Relaxed surfaces of Ti3ZnC (Pm-3m)

Miller indices refer to the conventional cell with roughly a = 4.2 Å. A slab's termination, or an adsorbate's site, needn't be the most stable one. Unless it was free, the lattice is the bulk crystal's, which may come from another functional.

A (100) slab (4 C, 12 Ti and 4 Zn atoms), relaxed in r2SCAN with the first 10 atoms held:
20
Lattice="4.1485 0 0 0 4.1485 0 0 0 29.2197" pbc="T T F"
Zn 0 0 11.498
Ti 2.074 2.074 11.498
Ti 2.074 0 13.573
Ti 0 2.074 13.573
C 2.074 2.074 13.573
Zn 0 0 15.647
Ti 2.074 2.074 15.647
Ti 2.074 0 17.721
Ti 0 2.074 17.721
C 2.074 2.074 17.721
Ti 2.074 2.074 7.435
Zn 0 0 7.619
Ti 2.074 0 9.393
Ti 0 2.074 9.393
C 2.074 2.074 9.446
Zn 0 0 19.78
Ti 2.074 2.074 19.792
Ti 2.074 0 21.737
Ti 0 2.074 21.737
C 2.074 2.074 22.015

A (110) slab (5 C, 15 Ti and 5 Zn atoms), relaxed in r2SCAN:
25
Lattice="4.1485 0 0 0 5.8669 0 0 0 29.3671" pbc="T T F"
Ti 2.074 4.113 7.772
C 2.074 5.866 8.643
Ti 0 0.004 8.888
Zn 0 3.095 9.063
Ti 2.074 1.578 10.098
Ti 2.074 4.536 10.42
C 2.074 2.924 11.736
Zn 0 0.028 11.765
Ti 0 2.914 11.792
Ti 2.074 1.424 13.178
Ti 2.074 4.34 13.267
Zn 0 2.9 14.684
Ti 0 5.856 14.684
C 2.074 5.862 14.684
Ti 2.074 4.34 16.101
Ti 2.074 1.424 16.189
Zn 0 0.028 17.602
Ti 0 2.914 17.575
C 2.074 2.924 17.631
Ti 2.074 4.536 18.947
Ti 2.074 1.578 19.269
Zn 0 3.095 20.304
Ti 0 0.004 20.48
C 2.074 5.866 20.724
Ti 2.074 4.113 21.595

A (111) slab (12 C, 36 Ti and 12 Zn atoms), relaxed in r2SCAN:
60
Lattice="5.8669 0 0 0 10.1617 0 0 0 29.0708" pbc="T T F"
C 0 10.152 7.545
Ti 0 8.444 8.444
Ti 1.451 0.875 8.47
Ti 4.415 0.875 8.47
Ti 2.933 3.415 8.578
Ti 1.456 5.902 8.565
Ti 4.411 5.902 8.565
Zn 0 3.424 8.704
Zn 2.933 8.421 8.703
C 2.933 1.728 9.71
C 0 6.748 9.729
Ti 2.933 0.018 10.902
Ti 1.444 7.61 10.944
Ti 4.423 7.61 10.944
Zn 0 10.158 10.937
Ti 1.474 2.525 10.952
Ti 4.393 2.525 10.952
Ti 0 5.098 10.984
Zn 2.933 5.083 10.95
C 0 3.383 12.145
C 2.933 8.472 12.117
Ti 0 1.69 13.338
Zn 2.933 1.693 13.333
Ti 2.933 6.778 13.34
Ti 1.466 9.32 13.322
Ti 4.401 9.32 13.322
Ti 1.466 4.235 13.352
Ti 4.401 4.235 13.352
Zn 0 6.777 13.353
C 2.933 5.089 14.543
C 0 10.153 14.528
Ti 1.467 0.846 15.719
Ti 4.4 0.846 15.719
Zn 0 3.387 15.738
Ti 2.933 3.391 15.733
Ti 1.467 5.923 15.748
Ti 4.4 5.923 15.748
Ti 0 8.465 15.73
Zn 2.933 8.466 15.717
C 2.933 1.697 16.926
C 0 6.77 16.954
Ti 1.459 2.556 18.119
Ti 4.407 2.556 18.119
Zn 2.933 5.085 18.133
Ti 1.489 7.632 18.127
Ti 4.378 7.632 18.127
Ti 2.933 10.145 18.086
Zn 0 10.16 18.121
Ti 0 5.063 18.169
C 2.933 8.495 19.342
C 0 3.352 19.36
Zn 2.933 1.657 20.366
Zn 0 6.822 20.368
Ti 0 1.666 20.493
Ti 1.477 9.34 20.506
Ti 4.39 9.34 20.506
Ti 1.482 4.206 20.601
Ti 4.385 4.206 20.601
Ti 2.933 6.799 20.627
C 2.933 5.091 21.526

A (111) slab (6 C, 18 Ti and 6 Zn atoms), relaxed in r2SCAN with the first 10 atoms held:
30
Lattice="5.8669 0 0 2.9334 5.0808 0 0 0 27.8732" pbc="T T F"
Zn 0 0 12.14
Ti 2.933 0 12.14
Ti 1.467 2.54 12.14
Ti 4.4 2.54 12.14
C 2.933 1.694 13.338
Ti 1.467 0.847 14.535
Ti 4.4 0.847 14.535
Ti 2.933 3.387 14.535
Zn 5.867 3.387 14.535
C 0 0 15.733
Ti 1.457 0.841 7.355
Ti 4.409 0.841 7.355
Ti 2.933 3.398 7.355
Zn 5.867 3.387 7.479
C 0 0 8.531
Zn 2.933 1.694 9.739
Ti 5.867 1.674 9.758
Ti 4.383 4.244 9.758
Ti 7.351 4.244 9.758
C 5.867 3.387 10.939
Zn 2.933 1.694 16.911
Ti 5.867 1.713 16.927
Ti 4.417 4.224 16.927
Ti 7.317 4.224 16.927
C 5.867 3.387 18.173
Zn 0 0 19.12
Ti 2.933 0.023 19.39
Ti 1.487 2.529 19.39
Ti 4.38 2.529 19.39
C 2.933 1.694 20.37

A (310) slab (8 C, 24 Ti and 8 Zn atoms), relaxed in r2SCAN with the first 15 atoms held:
40
Lattice="4.1485 0 0 0 13.1187 0 0 0 24.539" pbc="T T F"
Ti 0 3.936 10.63
C 2.074 3.936 10.63
Zn 0 10.495 10.63
Ti 2.074 1.968 11.286
Ti 2.074 8.527 11.286
Ti 0 0 11.942
C 2.074 0 11.942
Zn 0 6.559 11.942
Ti 2.074 4.592 12.597
Ti 2.074 11.151 12.597
Zn 0 2.624 13.253
Ti 0 9.183 13.253
C 2.074 9.183 13.253
Ti 2.074 0.656 13.909
Ti 2.074 7.215 13.909
Ti 2.074 0.61 7.535
Ti 2.074 6.917 7.529
C 2.074 11.81 7.84
Ti 0 11.9 8.205
Zn 0 5.362 8.29
Ti 2.074 3.473 8.671
Ti 2.074 9.929 8.722
Zn 0 1.356 9.326
C 2.074 7.894 9.269
Ti 0 7.925 9.35
Ti 2.074 12.476 9.965
Ti 2.074 5.941 10.062
Zn 0 11.787 14.534
C 2.074 5.238 14.589
Ti 0 5.264 14.562
Ti 2.074 9.64 15.316
Ti 2.074 3.265 15.368
Zn 0 7.814 15.663
Ti 0 1.248 15.817
C 2.074 1.276 16.011
Ti 2.074 6.056 16.429
Ti 2.074 12.363 16.353
Zn 0 4.086 16.884
Ti 0 10.377 17.052
C 2.074 10.545 17.207

A (211) slab (6 C, 18 Ti and 6 Zn atoms), relaxed in r2SCAN with the first 10 atoms held:
30
Lattice="5.8669 0 0 0 7.1854 0 0 0 24.0149" pbc="T T F"
C 0 1.198 10.737
Zn 0 4.79 10.737
Ti 2.933 4.79 10.737
Ti 1.467 0 11.584
Ti 4.4 0 11.584
Ti 0 2.395 12.431
Zn 2.933 2.395 12.431
C 2.933 5.988 12.431
Ti 1.467 4.79 13.278
Ti 4.4 4.79 13.278
Ti 2.933 2.324 7.51
C 0 5.972 7.505
Zn 0 2.628 7.684
Ti 1.469 4.867 8.121
Ti 4.397 4.867 8.121
Ti 0 0.137 8.89
C 2.933 3.629 9.005
Zn 2.933 0.013 9.194
Ti 1.485 2.43 9.939
Ti 4.382 2.43 9.939
Zn 0 7.168 14.048
Ti 2.933 0.096 14.05
C 0 3.591 14.159
Ti 1.492 2.329 14.99
Ti 4.375 2.329 14.99
Zn 2.933 4.814 15.641
Ti 0 4.645 15.897
C 2.933 1.156 15.967
Ti 1.448 7.011 16.363
Ti 4.419 7.011 16.363

A (221) slab (16 C, 48 Ti and 16 Zn atoms), relaxed in r2SCAN:
80
Lattice="5.8669 0 0 0 17.6006 0 0 0 25.7626" pbc="T T F"
Ti 0 16.723 7.387
Zn 2.933 16.53 7.588
C 0 0.959 8.033
Ti 1.453 14.233 8.04
Ti 4.414 14.233 8.04
C 2.933 9.783 8.219
Ti 1.428 5.54 8.257
Ti 4.439 5.54 8.257
Ti 0 2.99 8.525
Ti 2.933 11.666 8.695
Zn 2.933 3.131 8.824
Zn 0 11.865 8.814
Ti 1.499 9.063 9.311
Ti 4.367 9.063 9.311
C 2.933 13.703 9.344
Ti 1.486 0.601 9.375
Ti 4.38 0.601 9.375
C 0 4.857 9.478
Zn 0 15.66 10.082
Ti 2.933 15.657 10.129
Zn 2.933 6.804 10.268
Ti 0 6.763 10.356
C 2.933 0.03 10.767
Ti 1.444 4.334 10.845
Ti 4.423 4.334 10.845
C 0 8.769 10.782
Ti 1.499 13.229 10.784
Ti 4.368 13.229 10.784
Ti 0 10.761 11.341
Zn 0 1.949 11.508
Ti 2.933 1.956 11.516
Zn 2.933 10.747 11.47
C 0 12.697 12.145
C 2.933 3.921 12.236
Ti 1.469 8.389 12.239
Ti 4.398 8.389 12.239
Ti 1.473 17.131 12.159
Ti 4.394 17.131 12.159
Ti 0 14.662 12.836
Zn 2.933 14.688 12.807
Ti 2.933 5.872 12.927
Zn 0 5.846 12.956
Ti 1.465 12.145 13.524
Ti 4.402 12.145 13.524
C 0 16.613 13.526
Ti 1.461 3.403 13.604
Ti 4.406 3.403 13.604
C 2.933 7.837 13.618
Ti 0 0.977 14.246
Zn 2.933 0.984 14.255
Zn 0 9.787 14.293
Ti 2.933 9.773 14.421
Ti 1.49 16.2 14.917
Ti 4.377 16.2 14.917
C 0 2.903 14.995
Ti 1.435 7.305 14.979
Ti 4.432 7.305 14.979
C 2.933 11.765 14.98
Ti 2.933 13.771 15.407
Zn 0 13.73 15.495
Ti 0 4.877 15.634
Zn 2.933 4.874 15.681
C 2.933 15.677 16.285
Ti 1.447 2.332 16.388
Ti 4.42 2.332 16.388
C 0 6.831 16.419
Ti 1.434 11.471 16.452
Ti 4.433 11.471 16.452
Zn 2.933 8.669 16.948
Zn 0 17.403 16.939
Ti 0 8.868 17.067
Ti 2.933 17.544 17.237
C 0 10.751 17.544
Ti 1.506 14.994 17.505
Ti 4.361 14.994 17.505
C 2.933 1.975 17.73
Ti 1.481 6.301 17.722
Ti 4.386 6.301 17.722
Zn 0 4.004 18.174
Ti 2.933 3.811 18.376

A (211) slab (12 C, 36 Ti and 12 Zn atoms), relaxed in r2SCAN:
60
Lattice="5.8669 0 0 0 14.3708 0 0 0 24.8617" pbc="T T F"
Ti 1.483 0.21 7.661
Ti 4.384 0.21 7.661
Ti 2.933 2.557 8.101
C 0 13.256 8.063
C 0 5.973 8.34
Zn 0 2.41 8.366
Ti 2.933 9.481 8.367
Zn 0 9.798 8.543
Ti 1.481 12.045 8.927
Ti 4.386 12.045 8.927
Ti 1.449 4.863 8.999
Ti 4.417 4.863 8.999
Ti 0 7.326 9.725
C 2.933 3.587 9.845
C 2.933 10.811 9.843
Zn 2.933 0.03 9.973
Zn 2.933 7.184 10.029
Ti 0 14.291 9.981
Ti 1.471 2.392 10.713
Ti 4.396 2.392 10.713
Ti 1.488 9.623 10.8
Ti 4.379 9.623 10.8
Ti 2.933 12.031 11.528
C 0 1.215 11.604
Zn 0 4.778 11.589
Ti 2.933 4.76 11.569
C 0 8.387 11.575
Zn 0 11.968 11.568
Ti 1.457 7.156 12.388
Ti 4.41 7.156 12.388
Ti 1.477 0.03 12.474
Ti 4.39 0.03 12.474
Ti 0 2.426 13.292
Zn 2.933 2.408 13.273
C 2.933 5.97 13.258
Ti 0 9.525 13.334
Zn 2.933 9.588 13.293
C 2.933 13.169 13.287
Ti 1.463 4.794 14.148
Ti 4.404 4.794 14.148
Ti 1.446 11.933 14.062
Ti 4.421 11.933 14.062
Zn 0 0.002 14.833
Zn 0 7.155 14.889
Ti 2.933 7.265 14.881
C 0 3.598 15.016
C 0 10.745 15.019
Ti 2.933 14.23 15.137
Ti 1.484 2.322 15.863
Ti 4.383 2.322 15.863
Ti 1.453 9.511 15.935
Ti 4.414 9.511 15.935
Zn 2.933 11.758 16.319
C 2.933 1.213 16.522
Zn 2.933 4.775 16.496
Ti 0 12.075 16.494
Ti 0 4.629 16.761
C 2.933 8.3 16.799
Ti 1.451 6.976 17.201
Ti 4.416 6.976 17.201

A (221) slab (8 C, 24 Ti and 8 Zn atoms), relaxed in r2SCAN with the first 15 atoms held:
40
Lattice="5.8669 0 0 2.9334 8.8003 0 0 0 25.0712" pbc="T T F"
C 2.933 0 10.807
Ti 1.467 4.4 10.807
Ti 4.4 4.4 10.807
Ti 2.933 1.956 11.498
Zn 5.867 1.956 11.498
C 2.933 3.911 12.19
Ti 4.4 8.311 12.19
Ti 7.334 8.311 12.19
Ti 2.933 5.867 12.881
Zn 5.867 5.867 12.881
Ti 1.467 3.422 13.573
Ti 4.4 3.422 13.573
C 2.933 7.822 13.573
Zn 2.933 0.978 14.264
Ti 5.867 0.978 14.264
Ti 2.933 7.858 7.395
Zn 5.867 7.675 7.616
C 5.867 0.886 8.052
Ti 4.387 5.394 8.078
Ti 7.347 5.394 8.078
Ti 5.867 2.902 8.622
Zn 2.933 3.016 8.867
Ti 1.488 0.531 9.39
Ti 4.379 0.531 9.39
C 5.867 4.871 9.401
Zn 2.933 6.834 10.121
Ti 5.867 6.822 10.17
Ti 4.425 7.348 14.937
Ti 7.309 7.348 14.937
C 5.867 2.92 15.004
Ti 5.867 4.92 15.489
Zn 2.933 4.899 15.569
C 5.867 6.849 16.313
Ti 1.507 2.568 16.441
Ti 4.359 2.568 16.441
Zn 2.933 8.589 16.941
Ti 5.867 8.783 17.169
Ti 4.444 6.192 17.548
Ti 7.29 6.192 17.548
C 2.933 1.874 17.568

A (311) slab (18 C, 54 Ti and 18 Zn atoms), relaxed in r2SCAN:
90
Lattice="10.1617 0 0 -3.3872 11.2342 0 0 0 25.9574" pbc="T T F"
C 5.034 10.707 7.506
Ti 0.708 3.258 8.129
Ti -0.986 8.909 8.123
Ti 6.954 0.569 8.159
Ti 6.047 3.385 8.21
Ti 5.203 6.127 8.212
Ti 4.389 8.994 8.153
Zn 1.868 0.567 8.331
Zn 0.1 6.153 8.32
C 5.152 1.602 8.474
C 3.478 7.125 8.474
Ti 3.457 2.609 9.131
Ti 2.59 5.36 9.121
Ti 1.763 8.18 9.123
Ti 0.947 11 9.123
Ti 6.168 11.046 9.072
Ti 7.751 5.407 9.206
Zn 8.454 2.584 9.379
Zn 6.777 8.137 9.368
C 1.723 3.583 9.813
C 0.047 9.207 9.791
Ti 0.874 1.812 10.537
Ti 5.886 1.78 10.511
Ti 0.027 4.581 10.538
Zn 5.107 4.603 10.516
Ti -0.824 7.433 10.529
Ti 4.189 7.389 10.505
Ti -1.649 10.208 10.531
Zn 3.394 10.216 10.494
C 8.459 5.618 11.103
C -3.384 11.231 11.086
Zn 3.395 1.026 11.718
Ti 8.464 1.006 11.709
Ti 2.58 3.843 11.691
Zn 1.702 6.638 11.708
Ti 6.767 6.623 11.75
Ti 0.889 9.457 11.677
Ti 5.916 9.454 11.704
Ti 7.607 3.842 11.755
C 6.792 2.043 12.369
C 5.093 7.668 12.36
Ti 0.847 0.255 12.979
Ti 5.928 0.255 12.979
Zn -0.002 3.063 12.983
Ti 5.081 3.06 12.998
Ti -0.847 5.872 12.979
Ti 4.234 5.872 12.979
Zn -1.692 8.682 12.975
Ti 3.387 8.685 12.959
C 3.375 4.076 13.598
C 1.676 9.702 13.588
Ti 1.701 5.122 14.208
Zn 6.766 5.107 14.249
Ti 0.861 7.903 14.202
Ti 0.004 10.739 14.249
Zn 5.073 10.718 14.239
Ti 2.552 2.291 14.254
Ti 7.579 2.287 14.281
Ti 5.888 7.902 14.266
C 1.69 0.514 14.871
C 0.009 6.127 14.854
Ti -0.044 1.537 15.427
Ti -0.87 4.312 15.428
Zn 3.361 7.141 15.441
Ti -1.72 7.163 15.42
Ti -2.568 9.933 15.42
Ti 2.582 9.965 15.446
Zn 5.074 1.529 15.463
Ti 4.279 4.356 15.453
C 6.746 8.162 16.144
C 8.421 2.538 16.166
Zn 1.692 3.608 16.589
Zn 0.014 9.16 16.579
Ti 7.521 0.745 16.835
Ti 6.706 3.565 16.835
Ti 0.717 6.338 16.751
Ti 5.878 6.385 16.836
Ti 5.011 9.136 16.826
Ti 2.3 0.698 16.886
C 4.99 4.619 17.484
C 3.316 10.143 17.483
Zn 8.368 5.592 17.637
Zn 6.6 11.178 17.626
Ti 3.265 5.618 17.745
Ti 2.421 8.36 17.747
Ti -0.707 2.836 17.834
Ti 4.079 2.751 17.805
Ti -2.402 8.487 17.828
Ti 1.514 11.176 17.798
C 3.434 1.038 18.451

A (311) slab (9 C, 27 Ti and 9 Zn atoms), relaxed in r2SCAN with the first 20 atoms held:
45
Lattice="5.8669 0 0 2.9334 9.7291 0 0 0 25.3319" pbc="T T F"
C 2.933 2.653 10.477
Ti 1.467 1.327 11.102
Ti 4.4 1.327 11.102
Zn 2.933 6.191 11.102
Ti 5.867 6.191 11.102
C 0 0 11.728
Ti 2.933 3.538 12.353
Zn 5.867 3.538 12.353
Ti 4.4 8.402 12.353
Ti 7.334 8.402 12.353
C 5.867 7.076 12.979
Zn 2.933 0.884 13.604
Ti 5.867 0.884 13.604
Ti 4.4 5.749 13.604
Ti 7.334 5.749 13.604
C 2.933 4.422 14.229
Ti 1.467 3.096 14.855
Ti 4.4 3.096 14.855
Zn 2.933 7.96 14.855
Ti 5.867 7.96 14.855
Ti 5.867 4.282 7.508
Ti 4.424 9.416 7.616
Ti 7.31 9.416 7.616
Zn 2.933 4.546 7.697
C 2.933 8.052 7.842
Ti 4.413 6.72 8.514
Ti 7.321 6.72 8.514
Ti 2.933 1.918 8.569
Zn 5.867 1.765 8.72
C 5.867 5.355 9.189
Ti 1.447 4.01 9.901
Ti 4.42 4.01 9.901
Ti 2.933 8.798 9.875
Zn 5.867 8.865 9.903
C 5.867 1.742 15.51
Zn 5.867 5.319 15.952
Ti 1.456 0.389 16.192
Ti 4.411 0.389 16.192
Ti 2.933 5.124 16.247
C 5.867 8.804 16.856
Zn 2.933 2.502 17.033
Ti 5.867 2.748 17.231
Ti 4.366 7.412 17.238
Ti 7.368 7.412 17.238
C 2.933 6.238 17.85
